Relaxed crystal structures

AsS2 (P21), relaxed in r2SCAN+rVV10:
{"group": "P2_1", "cell": {"a": 7.154, "b": 10.007, "c": 7.922, "beta": 106.16}, "sites": [["As", "2a", 0.0355, 0, 0.3759], ["As", "2a", 0.1107, 0.5092, 0.1562], ["As", "2a", 0.2676, 0.2839, 0.9375], ["As", "2a", 0.4055, 0.2906, 0.4684], ["S", "2a", 0.0509, 0.2848, 0.6594], ["S", "2a", 0.0532, 0.2877, 0.1117], ["S", "2a", 0.237, 0.9742, 0.6592], ["S", "2a", 0.2693, 0.0007, 0.2194], ["S", "2a", 0.3186, 0.5054, 0.9783], ["S", "2a", 0.3191, 0.5065, 0.4359], ["S", "2a", 0.3616, 0.7885, 0.6858], ["S", "2a", 0.3957, 0.8154, 0.2457]]}

SbS2 (P21), relaxed in r2SCAN+rVV10:
{"group": "P2_1", "cell": {"a": 7.214, "b": 10.329, "c": 8.07, "beta": 106.3}, "sites": [["Sb", "2a", -0.0103, 0, 0.369], ["Sb", "2a", 0.087, 0.5069, 0.1484], ["Sb", "2a", 0.3257, 0.263, 0.9566], ["Sb", "2a", 0.3993, 0.2649, 0.4697], ["S", "2a", 0.0757, 0.2683, 0.6576], ["S", "2a", 0.0726, 0.2692, 0.128], ["S", "2a", 0.2363, 0.9683, 0.6707], ["S", "2a", 0.2517, -0.0184, 0.2022], ["S", "2a", 0.3293, 0.4998, 0.9702], ["S", "2a", 0.3271, 0.498, 0.4471], ["S", "2a", 0.346, 0.7834, 0.6983], ["S", "2a", 0.3624, 0.7969, 0.2269]]}

AsSe2 (P21), relaxed in r2SCAN+rVV10:
{"group": "P2_1", "cell": {"a": 7.495, "b": 10.446, "c": 8.163, "beta": 105.75}, "sites": [["As", "2a", 0.0426, 0, 0.3789], ["As", "2a", 0.095, 0.5075, 0.1567], ["As", "2a", 0.2585, 0.2829, 0.9312], ["As", "2a", 0.3867, 0.289, 0.467], ["Se", "2a", 0.0313, 0.2785, 0.6493], ["Se", "2a", 0.0398, 0.2822, 0.1138], ["Se", "2a", 0.2492, 0.9842, 0.6696], ["Se", "2a", 0.2745, 0.0099, 0.2117], ["Se", "2a", 0.3049, 0.5083, 0.9693], ["Se", "2a", 0.3093, 0.5103, 0.4421], ["Se", "2a", 0.3841, 0.7805, 0.6996], ["Se", "2a", 0.4113, 0.8057, 0.24]]}

PSe2 (P21), relaxed in r2SCAN+rVV10:
{"group": "P2_1", "cell": {"a": 7.626, "b": 10.348, "c": 7.937, "beta": 105.22}, "sites": [["P", "2a", 0.093, -0.0073, 0.3936], ["P", "2a", 0.0888, 0.5, 0.1499], ["P", "2a", 0.2012, 0.2815, 0.909], ["P", "2a", 0.3733, 0.2955, 0.4607], ["Se", "2a", -0.0034, 0.2831, 0.6368], ["Se", "2a", 0.0172, 0.2862, 0.104], ["Se", "2a", 0.2694, 0.9769, 0.6752], ["Se", "2a", 0.2939, 0.0093, 0.2219], ["Se", "2a", 0.2744, 0.4946, 0.9583], ["Se", "2a", 0.2829, 0.5047, 0.4268], ["Se", "2a", 0.4217, 0.7756, 0.7047], ["Se", "2a", 0.4544, 0.8109, 0.2555]]}

PS2 (P21), relaxed in r2SCAN+rVV10:
{"group": "P2_1", "cell": {"a": 7.244, "b": 9.96, "c": 7.692, "beta": 105.82}, "sites": [["P", "2a", 0.0924, -0.0075, 0.3913], ["P", "2a", 0.0988, 0.5, 0.1472], ["P", "2a", 0.2035, 0.2858, 0.9139], ["P", "2a", 0.3877, 0.3016, 0.4614], ["S", "2a", 0.0088, 0.2918, 0.648], ["S", "2a", 0.0222, 0.2936, 0.0986], ["S", "2a", 0.2626, 0.9693, 0.6641], ["S", "2a", 0.2952, 0.0034, 0.2334], ["S", "2a", 0.2815, 0.4923, 0.9665], ["S", "2a", 0.2848, 0.5016, 0.4173], ["S", "2a", 0.4069, 0.7872, 0.6918], ["S", "2a", 0.4452, 0.8236, 0.2643]]}
